Relaxed structures from a DFT study of these cases:
- a Si dangling bond (backed by three N) with Al in place of the Si near the interface of SiO2 on Si3N4
- a Si dangling bond (backed by three N) near the interface of SiO2 on Si3N4

They can include metastable forms and reference structures, such as a clean host or a free molecule. Learned potentials proposed many of the starting structures, and made any amorphous part.

A periodic cell (AlH10N81O75Si96, charge +1, net moment 1 μB), relaxed in r2SCAN:
263
Lattice="11.3 0 0 0 11.3 0 0.0291 0.0511 25.4063" pbc="T T T"
O 6.317 10.142 0.132
Si 6.886 8.621 0.231
N 1.806 6.467 0.313
Si 3.23 9.735 0.295
O 10.514 10.588 0.331
O 9.005 5.906 0.374
N 10.737 7.867 0.421
Si 9.649 2.252 0.691
O 5 5.927 0.795
N 4.199 8.365 0.803
O 11.102 2.945 0.944
N 1.688 9.271 0.86
Si 1.169 2.008 1.054
Si 6.136 4.807 1.087
N 3.793 11.147 1.084
N 8.319 3.097 1.294
Si 3.499 3.819 1.297
Si 5.528 10.913 1.277
Si 10.03 6.618 1.4
N 6.286 1.039 1.62
O 2.579 2.529 1.66
N 5.105 3.513 1.724
N 9.283 0.871 1.846
N 6.649 7.964 1.822
Si 1.545 6.124 1.93
Si 10.636 11.122 1.89
N 11.223 5.504 1.99
Si 7.793 1.595 2.08
N 0.694 0.879 2.224
N 2.732 4.955 2.304
N 7.126 5.287 2.438
Si 5.049 8.413 2.357
Si 1.322 9.189 2.556
Si 5.536 2.158 2.723
Si 8.054 3.894 2.802
N 5.222 10.049 2.796
Si 7.424 6.932 2.943
N 9.18 7.112 2.901
H 10.29 9.042 2.931
N 11.001 9.765 2.864
Si 3.773 11.01 2.876
N 1.504 7.536 3.042
N 7.092 2.549 3.421
Si 11.005 4.609 3.439
H 3.682 6.846 3.458
N 2.396 10.175 3.51
N 4.323 1.254 3.627
N 0.904 3.421 3.736
N 9.517 3.84 3.734
N 4.435 7.48 3.68
Si 0.728 1.692 3.827
Si 2.411 4.232 3.816
H 9.733 1.815 4.076
N 10.491 1.28 4.471
Si 9.696 6.716 4.532
N 11.2 5.991 4.638
N 6.872 7.387 4.585
N 2.458 5.66 4.7
Si 1.386 6.912 4.676
N 1.973 1.136 4.912
N 3.475 3.515 4.955
Si 3.545 1.854 5.088
N 8.477 5.547 5.118
Si 5.286 7.21 5.141
Si 1.912 10.708 5.093
H 7.459 2.436 5.209
Si 9.064 4.008 5.451
N 0.352 10.398 5.709
Si 10.312 0.31 5.801
Si 3.358 4.971 5.914
Si 7.825 6.834 5.924
N 9.316 7.763 5.875
N 8.109 2.689 5.968
N 4.907 5.666 6.007
N 1.918 7.703 6.156
N 3.107 10.149 6.229
H 5.614 10.701 6.301
N 8.964 10.662 6.304
H 10.867 4.998 6.387
N 5.113 8.281 6.546
N 4.209 1.536 6.672
N 10.189 4.298 6.671
Si 3.404 8.531 6.768
Si 9.333 9.064 6.919
Si 4.355 11.129 6.903
N 10.751 0.855 7.348
N 2.319 5.141 7.327
Si 5.825 5.26 7.419
N 7.041 6.542 7.404
Si 0.385 10.659 7.403
Si 7.5 2.482 7.551
N 6.092 3.534 7.635
Si 1.893 6.774 7.644
Si 6.364 8.122 7.845
N 7.742 9.148 7.79
Si 8.032 10.883 7.768
N 6.851 0.85 7.921
N 10.795 9.322 8.046
Si 4.692 2.554 8.074
N 1.648 0.215 8.181
N 0.595 3.158 8.294
Si 10.268 3.796 8.262
N 3.199 7.672 8.296
Si 0.538 1.497 8.46
N 8.939 2.721 8.548
Si 1.979 4.055 8.599
N 4.293 10.81 8.627
N 4.923 5.518 8.837
N 0.615 6.969 8.792
N 3.282 3.078 8.89
Si 5.693 0.369 9.207
N 8.923 11.166 9.235
Si 0.387 8.577 9.274
Si 4.312 6.985 9.425
Si 2.697 10.987 9.395
N 5.641 8.111 9.454
Si 9.418 1.49 9.649
H 5.273 4.943 9.595
N 10.238 4.896 9.599
N 5.147 1.863 9.687
H 9.316 5.21 9.876
N 1.79 9.534 9.874
N 11.1 1.323 10.041
N 1.687 4.871 10.102
Si 0.271 5.842 10.059
N 6.469 10.633 10.296
Si 3.615 2.267 10.418
N 2.576 0.889 10.648
Si 8.022 11.188 10.659
Si 5.896 9.106 10.811
N 8.357 1.557 11.014
N 3.849 6.463 11.028
N 11.204 8.308 11.058
Si 2.863 5.011 11.323
Si 0.705 1.117 11.495
N 0.028 6.853 11.497
Si 1.455 9.185 11.483
N 3.639 3.493 11.704
O 7.073 8.71 11.907
N 4.512 9.127 11.874
N 8.734 10.692 12.248
Si 3.889 7.577 12.329
Al 10.234 9.511 12.33
N 0.665 10.52 12.301
N 2.219 8.079 12.528
Si 8.968 1.248 12.551
N 10.595 1.627 12.687
O 2.02 5.41 12.684
Si 1.16 6.758 12.878
H 9.745 7.351 12.945
O 5.644 4.678 12.99
Si 7.357 9.882 13.036
N 6.036 11.03 13.014
Si 4.474 3.543 13.265
Si 4.543 10.195 13.279
N 9.586 8.243 13.41
O 3.117 10.986 13.389
O 5.252 2.173 13.58
O 7.897 1.598 13.716
N 4.712 6.994 13.756
Si 1.567 10.718 13.818
Si 6.366 1.11 13.983
Si 6.067 5.909 13.971
O 7.484 6.75 14
Si 0.033 1.944 14.161
O 1.121 3.126 14.208
O 0.729 6.919 14.436
O 0.836 0.591 14.591
O 3.534 3.788 14.609
Si 8.418 7.991 14.616
O 1.37 9.444 14.749
N 7.5 9.457 14.687
N 4.768 9.517 14.874
Si 4.47 7.874 15.23
O 10.214 2.244 15.266
Si 2.186 3.31 15.432
O 6.202 5.124 15.387
O 6.234 0.508 15.489
Si 1.44 8 15.456
O 2.972 7.569 15.719
Si 6.181 10.169 15.666
O 9.076 7.814 16.074
O 2.368 1.871 16.224
O 5.56 7.381 16.345
O 1.479 4.376 16.48
O 10.428 5.761 16.848
Si 6.286 5.967 16.767
Si 10.211 1.998 16.857
O 0.8 8.171 16.914
O 8.713 1.545 17.173
O 0.048 0.935 17.262
Si 9.261 6.784 17.308
O 6.062 9.927 17.264
Si 1.655 0.88 17.368
Si 0.169 4.668 17.447
O 7.768 6.124 17.401
O 1.938 10.552 17.458
O 10.58 3.343 17.644
O 5.405 5.133 17.787
Si 1.199 9.23 18.105
O 4.646 2.769 18.352
Si 7.927 1.776 18.557
O 7.23 3.239 18.585
O 6.795 0.677 18.692
O 2.227 1.559 18.724
O 9.663 7.473 18.727
O 11.072 9.685 18.724
Si 5.787 10.749 18.651
O 4.333 0.139 18.791
Si 5.752 3.89 18.75
O 0.571 5.155 18.918
Si 3.791 1.632 19.134
O 2.09 8.394 19.195
Si 9.973 8.839 19.57
O 9.01 1.49 19.711
O 8.553 9.576 19.777
O 6.019 9.821 19.96
O 5.699 4.577 20.203
O 3.832 6.556 20.218
Si 0.728 4.99 20.52
Si 2.507 7.472 20.49
O 3.907 2.119 20.666
O 1.827 3.817 20.713
Si 7.368 9.834 20.87
O 1.316 6.451 20.963
Si 4.822 5.599 21.101
O 10.618 8.757 21.064
Si 8.953 0.992 21.25
O 10.645 4.553 21.305
Si 3.113 3.244 21.511
O 7.656 11.318 21.508
O 10.237 0.076 21.6
O 2.896 8.477 21.71
O 8.943 2.413 22.033
O 3.96 4.545 21.992
O 5.801 6.514 21.979
O 7.285 8.694 22.016
Si 10.85 9.98 22.138
O 1.129 10.289 22.362
Si 10.034 3.544 22.465
O 2.643 2.435 22.802
Si 6.821 7.384 22.874
O 11.271 2.657 22.989
Si 2.199 9.227 22.951
O 8.105 6.47 23.276
O 10.14 9.482 23.497
Si 1.393 2.911 23.673
O 9.341 4.311 23.718
O 1.445 4.595 23.742
O 1.284 8.16 23.771
O 3.688 6.539 23.987
O 3.237 9.838 24.051
Si 8.339 5.356 24.443
N 6.122 7.776 24.39
Si 2.55 5.488 24.55
H 9.554 1.803 24.733
O 1.497 1.852 24.9
O 6.925 4.764 25.025
Si 4.709 7.161 25.123
Si 9.973 9.272 25.083
O 3.376 4.226 25.156
O 8.458 8.879 25.347
Si 1.089 7.991 25.361

A periodic cell (AlH10N81O75Si96), relaxed in r2SCAN:
263
Lattice="11.3 0 0 0 11.3 0 0.0291 0.0511 25.4063" pbc="T T T"
O 6.311 10.154 0.12
Si 6.877 8.633 0.225
N 1.801 6.482 0.324
Si 3.222 9.742 0.29
O 10.51 10.6 0.313
O 9.007 5.908 0.352
N 10.725 7.876 0.409
Si 9.64 2.265 0.677
O 4.997 5.935 0.779
N 4.193 8.376 0.799
O 11.093 2.959 0.93
N 1.681 9.28 0.857
Si 1.161 2.023 1.045
Si 6.131 4.813 1.071
N 3.787 11.159 1.069
N 8.313 3.112 1.281
Si 3.487 3.838 1.305
Si 5.521 10.926 1.265
Si 10.019 6.625 1.391
N 6.279 1.054 1.603
O 2.568 2.545 1.651
N 5.097 3.525 1.71
N 9.272 0.879 1.817
N 6.637 7.976 1.812
Si 1.536 6.142 1.946
Si 10.629 11.136 1.875
N 11.214 5.516 1.984
Si 7.786 1.609 2.067
N 0.688 0.889 2.205
N 2.726 4.971 2.318
N 7.118 5.296 2.418
Si 5.04 8.427 2.358
Si 1.315 9.2 2.557
Si 5.529 2.171 2.712
Si 8.047 3.907 2.793
N 10.992 9.777 2.842
N 5.218 10.067 2.783
Si 7.406 6.939 2.937
N 9.162 7.12 2.881
H 10.279 9.059 2.933
Si 3.768 11.03 2.867
N 1.489 7.55 3.059
N 7.085 2.561 3.405
Si 10.994 4.621 3.437
H 3.635 6.897 3.457
N 2.397 10.19 3.492
N 4.318 1.274 3.617
N 0.894 3.433 3.728
N 9.506 3.852 3.726
N 4.416 7.496 3.675
Si 0.722 1.702 3.818
Si 2.399 4.25 3.833
H 9.739 1.881 4.079
N 10.476 1.291 4.434
Si 9.672 6.726 4.516
N 11.176 6.001 4.626
N 6.84 7.392 4.567
N 2.434 5.674 4.719
Si 1.359 6.925 4.709
N 1.974 1.148 4.891
N 3.455 3.529 4.972
Si 3.54 1.867 5.091
N 8.45 5.559 5.095
Si 5.257 7.215 5.144
Si 1.91 10.72 5.079
H 7.439 2.458 5.205
Si 9.047 4.028 5.449
N 0.342 10.418 5.647
Si 10.293 0.315 5.763
N 9.283 7.782 5.83
Si 3.329 4.988 5.945
Si 7.801 6.85 5.907
N 8.092 2.709 5.959
N 4.888 5.668 6.007
N 1.87 7.701 6.2
N 3.09 10.144 6.221
N 8.932 10.685 6.259
H 10.857 5.026 6.371
H 5.577 10.683 6.378
N 5.083 8.28 6.544
N 4.195 1.536 6.668
N 10.18 4.328 6.657
Si 3.371 8.523 6.786
Si 9.315 9.086 6.875
Si 4.309 11.131 6.943
N 10.75 0.858 7.297
N 2.301 5.159 7.356
Si 5.814 5.269 7.419
N 7.024 6.554 7.386
Si 0.381 10.649 7.354
Si 7.491 2.488 7.549
N 6.082 3.539 7.638
Si 1.849 6.783 7.724
N 7.719 9.158 7.738
Si 8.004 10.894 7.743
Si 6.348 8.135 7.842
N 6.822 0.866 7.912
N 10.786 9.29 7.914
N 1.651 0.22 8.13
Si 4.69 2.548 8.076
Si 10.259 3.817 8.246
N 0.59 3.167 8.273
N 3.19 7.675 8.31
Si 0.544 1.501 8.397
N 8.948 2.718 8.515
Si 1.972 4.064 8.625
N 4.246 10.839 8.672
N 4.925 5.535 8.839
N 3.278 3.082 8.874
N 0.594 6.941 8.912
Si 5.686 0.365 9.228
N 8.898 11.161 9.189
Si 0.263 8.605 9.259
Si 4.319 7.007 9.433
Si 2.622 10.965 9.411
N 5.641 8.138 9.458
Si 9.423 1.458 9.591
N 10.194 4.912 9.585
H 5.295 4.971 9.596
N 5.117 1.855 9.698
N 1.742 9.535 9.831
N 11.108 1.272 9.964
N 1.722 4.839 10.155
Si 0.253 5.757 10.202
H 9.536 4.58 10.28
N 6.486 10.639 10.297
Si 3.587 2.289 10.41
N 2.437 0.983 10.659
Si 8.071 11.168 10.681
N 10.905 8.731 10.814
Si 5.894 9.125 10.84
N 8.456 1.57 10.99
N 3.891 6.485 11.028
Si 2.946 5.015 11.338
Si 0.669 0.852 11.364
Si 1.183 9.208 11.419
N 3.691 3.473 11.7
N 11.169 6.197 11.846
Al 10.076 7.648 11.937
O 7.101 8.712 11.907
N 4.498 9.156 11.913
N 8.717 10.743 12.242
Si 3.77 7.627 12.312
N 0.964 10.662 12.257
N 2.033 7.992 12.362
Si 9.094 1.155 12.503
N 10.796 1.581 12.594
O 2.27 5.402 12.779
O 5.623 4.746 12.948
Si 1.165 6.58 12.92
Si 7.459 9.912 13.023
N 6.103 11.042 13.03
Si 4.541 3.537 13.248
Si 4.615 10.24 13.307
N 9.577 8.246 13.512
O 3.273 11.139 13.493
O 5.423 2.236 13.556
O 8.051 1.615 13.69
H 10.072 9.113 13.701
N 4.652 7.052 13.765
Si 1.717 10.733 13.783
Si 6.006 5.965 13.947
Si 6.508 1.135 13.951
O 7.451 6.772 13.964
Si 0.132 1.871 14.13
O 1.216 3.06 14.167
O 0.857 6.857 14.502
O 0.922 0.539 14.622
O 3.616 3.73 14.617
Si 8.366 7.98 14.651
O 1.565 9.402 14.656
N 7.518 9.472 14.697
N 4.808 9.554 14.905
O 10.276 2.182 15.195
Si 4.509 7.919 15.256
Si 2.25 3.288 15.409
O 6.183 5.149 15.35
Si 1.539 8.002 15.448
O 6.338 0.555 15.475
Si 6.229 10.217 15.65
O 3.05 7.603 15.859
O 9.009 7.817 16.121
O 2.411 1.875 16.247
O 5.64 7.404 16.336
O 1.507 4.368 16.428
Si 6.309 5.962 16.741
Si 10.232 1.995 16.794
O 10.468 5.798 16.83
O 0.798 8.235 16.857
O 8.732 1.56 17.136
O 0.067 0.957 17.268
Si 9.264 6.764 17.313
O 6.106 9.97 17.256
Si 1.675 0.893 17.369
Si 0.197 4.673 17.386
O 7.795 6.048 17.399
O 10.573 3.368 17.542
O 1.953 10.57 17.471
O 5.414 5.14 17.764
Si 1.2 9.243 18.078
O 4.659 2.786 18.36
Si 7.955 1.794 18.526
O 7.251 3.255 18.567
Si 5.812 10.776 18.636
O 6.82 0.705 18.702
O 2.238 1.568 18.736
Si 5.772 3.907 18.733
O 9.665 7.449 18.742
O 11.071 9.678 18.713
O 4.355 0.159 18.785
O 0.599 5.112 18.876
Si 3.805 1.646 19.134
O 2.084 8.394 19.17
Si 9.979 8.828 19.56
O 9.043 1.505 19.68
O 8.562 9.57 19.769
O 6.03 9.842 19.947
O 5.721 4.603 20.185
O 3.832 6.565 20.197
Si 0.735 4.981 20.48
Si 2.501 7.475 20.462
O 3.921 2.125 20.67
O 1.837 3.818 20.709
O 1.309 6.448 20.919
Si 7.376 9.845 20.855
Si 4.83 5.616 21.079
O 10.625 8.757 21.058
Si 8.971 1.001 21.217
O 10.649 4.553 21.266
Si 3.127 3.255 21.506
O 7.674 11.332 21.484
O 10.251 0.081 21.578
O 2.879 8.47 21.696
O 8.954 2.419 22.007
O 3.975 4.559 21.973
O 5.796 6.54 21.963
O 7.283 8.715 22.012
Si 10.85 9.983 22.126
Si 10.039 3.556 22.437
O 1.128 10.29 22.36
O 2.655 2.462 22.806
Si 6.815 7.404 22.865
Si 2.193 9.22 22.944
O 11.279 2.679 22.97
O 8.097 6.487 23.263
O 10.131 9.492 23.483
Si 1.395 2.935 23.666
O 9.335 4.328 23.681
O 1.439 4.619 23.737
O 1.276 8.158 23.768
O 3.676 6.554 23.984
O 3.231 9.833 24.043
Si 8.335 5.365 24.424
N 6.113 7.79 24.38
Si 2.538 5.508 24.557
H 9.547 1.828 24.713
O 1.49 1.872 24.889
O 6.921 4.772 25.005
Si 4.702 7.175 25.118
Si 9.966 9.282 25.072
O 3.36 4.244 25.162
O 8.448 8.89 25.334
Si 1.08 8.001 25.362

A periodic cell (AlH10N81O75Si96, charge -3, net moment 1 μB), relaxed in r2SCAN:
263
Lattice="11.3 0 0 0 11.3 0 0.0291 0.0511 25.4063" pbc="T T T"
O 6.331 10.145 0.114
Si 6.891 8.621 0.237
N 1.82 6.481 0.329
Si 3.237 9.738 0.292
O 10.513 10.594 0.322
O 9.011 5.928 0.364
N 10.741 7.867 0.414
Si 9.662 2.261 0.686
O 5.007 5.934 0.787
N 4.211 8.376 0.804
O 11.116 2.957 0.914
N 1.695 9.279 0.853
Si 1.176 2.013 1.052
Si 6.142 4.816 1.09
N 3.81 11.156 1.052
N 8.336 3.116 1.273
Si 3.501 3.832 1.301
Si 5.54 10.925 1.258
Si 10.036 6.623 1.414
N 6.3 1.057 1.575
O 2.593 2.53 1.629
N 5.112 3.522 1.7
N 9.287 0.88 1.821
N 6.658 7.968 1.818
Si 10.643 11.134 1.892
N 11.234 5.509 1.978
Si 1.554 6.141 1.956
Si 7.801 1.615 2.061
N 0.699 0.886 2.206
N 2.735 4.958 2.304
N 7.137 5.294 2.423
Si 5.063 8.426 2.375
Si 1.34 9.198 2.567
Si 5.545 2.166 2.701
Si 8.073 3.907 2.799
N 11.013 9.767 2.837
N 5.243 10.072 2.768
N 9.187 7.114 2.893
Si 3.788 11.034 2.863
Si 7.432 6.936 2.962
H 10.3 9.06 2.983
N 1.516 7.548 3.055
N 7.098 2.561 3.384
Si 11.019 4.618 3.445
H 3.657 6.915 3.495
N 2.42 10.197 3.473
N 4.34 1.274 3.587
N 0.919 3.424 3.711
N 9.531 3.849 3.712
N 4.455 7.501 3.687
Si 0.743 1.693 3.845
Si 2.424 4.245 3.835
H 9.76 1.853 4.16
N 10.513 1.257 4.463
Si 9.706 6.714 4.546
N 11.213 5.994 4.611
N 6.878 7.386 4.572
N 2.474 5.674 4.698
Si 1.398 6.923 4.728
N 2.018 1.144 4.868
N 3.493 3.53 4.946
Si 3.578 1.868 5.09
N 8.485 5.546 5.107
Si 1.954 10.715 5.097
H 7.466 2.437 5.209
Si 5.295 7.222 5.175
Si 9.084 4.007 5.458
N 0.405 10.407 5.669
Si 10.363 0.297 5.832
N 9.325 7.77 5.839
N 8.148 2.673 5.931
Si 3.362 4.99 5.948
Si 7.841 6.85 5.929
N 4.921 5.672 5.998
H 5.646 10.723 6.089
N 1.913 7.694 6.193
N 3.158 10.13 6.172
N 9.004 10.65 6.278
H 10.921 4.962 6.398
N 5.134 8.294 6.547
N 4.275 1.524 6.61
N 10.247 4.245 6.63
Si 3.416 8.526 6.803
Si 4.443 11.103 6.832
Si 9.39 9.064 6.922
N 2.329 5.133 7.334
N 10.824 0.817 7.355
Si 5.857 5.253 7.419
N 7.052 6.551 7.387
Si 0.455 10.621 7.406
Si 7.549 2.444 7.537
N 6.149 3.537 7.554
Si 1.877 6.761 7.735
N 7.773 9.136 7.746
N 6.882 0.815 7.827
Si 8.084 10.876 7.773
Si 6.392 8.138 7.885
N 10.854 9.249 7.918
Si 4.761 2.545 8.037
N 1.714 0.176 8.19
N 0.672 3.093 8.229
Si 10.337 3.714 8.236
N 3.239 7.64 8.285
Si 0.586 1.437 8.543
N 8.986 2.659 8.493
N 4.39 10.741 8.509
Si 2.028 4.008 8.614
N 3.363 3.06 8.847
N 4.969 5.517 8.834
N 0.631 6.923 8.893
Si 5.733 0.334 9.159
N 8.925 11.15 9.236
Si 0.326 8.583 9.312
Si 4.345 6.982 9.445
Si 2.768 10.886 9.422
N 10.289 4.804 9.532
N 5.655 8.12 9.473
N 5.288 1.882 9.585
H 5.291 4.919 9.587
Si 9.442 1.464 9.686
H 9.383 5.004 9.94
N 1.809 9.483 9.862
N 11.108 1.333 10.073
N 1.758 4.817 10.103
Si 0.281 5.719 10.184
N 6.469 10.619 10.286
Si 3.74 2.197 10.376
N 2.949 0.757 10.592
Si 8.041 11.158 10.701
N 10.916 8.713 10.822
Si 5.844 9.131 10.862
N 8.335 1.568 10.982
N 3.873 6.48 11.017
Si 2.936 4.986 11.32
Si 1.111 9.307 11.454
N 3.733 3.465 11.649
Si 0.646 1.277 11.689
Al 9.804 7.512 11.68
N 11.191 6.194 11.775
N 4.428 9.152 11.906
O 6.981 8.717 11.976
Si 3.695 7.628 12.298
N 0.839 10.744 12.28
N 8.577 10.786 12.3
N 2.003 8.042 12.414
Si 8.85 1.214 12.571
N 10.431 1.683 12.747
O 2.258 5.43 12.746
Si 1.112 6.611 12.864
O 5.588 4.687 13.009
Si 7.353 9.919 13.051
N 5.975 11.032 13.076
Si 4.43 3.532 13.255
Si 4.488 10.227 13.307
N 9.507 8.191 13.374
H 10.087 9.012 13.523
O 3.173 11.113 13.587
O 7.785 1.692 13.729
O 5.173 2.181 13.678
N 4.606 7.026 13.761
Si 1.572 10.815 13.778
Si 6.305 1.117 14.01
Si 5.955 5.945 13.957
O 7.39 6.747 14.024
Si 0.018 1.967 14.115
O 1.001 3.244 14.326
O 0.77 6.865 14.467
O 3.489 3.799 14.618
Si 8.367 7.976 14.567
O 0.831 0.644 14.669
N 7.463 9.45 14.717
O 1.383 9.487 14.708
N 4.734 9.521 14.918
Si 4.418 7.895 15.233
O 10.205 2.238 15.291
Si 2.148 3.36 15.44
O 6.1 5.148 15.392
Si 1.429 8.038 15.382
O 6.213 0.512 15.54
Si 6.159 10.165 15.647
O 2.94 7.622 15.806
O 9.029 7.815 16.057
O 2.36 1.934 16.276
O 5.498 7.398 16.387
O 1.505 4.419 16.568
Si 6.236 5.994 16.748
Si 10.216 2.006 16.849
O 10.387 5.761 16.871
O 0.747 8.216 16.859
O 8.72 1.542 17.214
O 0.03 0.948 17.342
Si 1.638 0.901 17.343
Si 9.213 6.794 17.27
O 6.079 9.933 17.283
Si 0.148 4.681 17.443
O 7.725 6.124 17.404
O 1.935 10.573 17.468
O 10.574 3.348 17.671
O 5.399 5.152 17.819
Si 1.178 9.238 18.039
O 4.654 2.772 18.37
Si 7.93 1.781 18.573
O 7.233 3.246 18.622
Si 5.795 10.754 18.638
O 2.222 1.543 18.738
Si 5.755 3.902 18.747
O 9.611 7.488 18.715
O 11.07 9.691 18.729
O 4.342 0.143 18.817
O 6.799 0.687 18.763
O 0.515 5.189 18.936
Si 3.781 1.632 19.122
O 2.054 8.389 19.169
Si 9.961 8.843 19.54
O 9.002 1.513 19.752
O 8.559 9.611 19.791
O 6.014 9.831 19.973
O 5.692 4.575 20.219
O 3.82 6.569 20.204
Si 0.701 5.007 20.514
Si 2.484 7.483 20.454
O 3.888 2.133 20.663
O 1.792 3.825 20.719
Si 7.363 9.845 20.868
O 1.313 6.455 20.975
Si 4.807 5.612 21.084
O 10.598 8.754 21.054
Si 8.946 0.992 21.272
O 10.626 4.567 21.325
Si 3.094 3.26 21.494
O 7.654 11.316 21.546
O 10.233 0.078 21.624
O 2.882 8.479 21.69
O 3.931 4.569 21.979
O 5.783 6.526 21.975
O 7.285 8.694 22.013
O 8.94 2.406 22.078
Si 10.839 9.966 22.129
O 1.119 10.276 22.362
Si 10.032 3.549 22.478
O 2.644 2.461 22.802
Si 6.814 7.388 22.869
Si 2.195 9.213 22.944
O 11.279 2.672 22.991
O 8.095 6.465 23.263
O 10.144 9.467 23.495
Si 1.397 2.929 23.682
O 9.344 4.322 23.728
O 1.44 4.611 23.759
O 1.287 8.147 23.772
O 3.689 6.552 23.99
O 3.237 9.826 24.039
Si 8.34 5.368 24.449
N 6.125 7.78 24.386
Si 2.551 5.504 24.566
H 9.565 1.814 24.725
O 1.503 1.853 24.891
O 6.924 4.776 25.016
Si 4.712 7.173 25.129
Si 9.981 9.271 25.088
O 3.382 4.24 25.153
O 8.461 8.877 25.331
Si 1.096 7.997 25.37
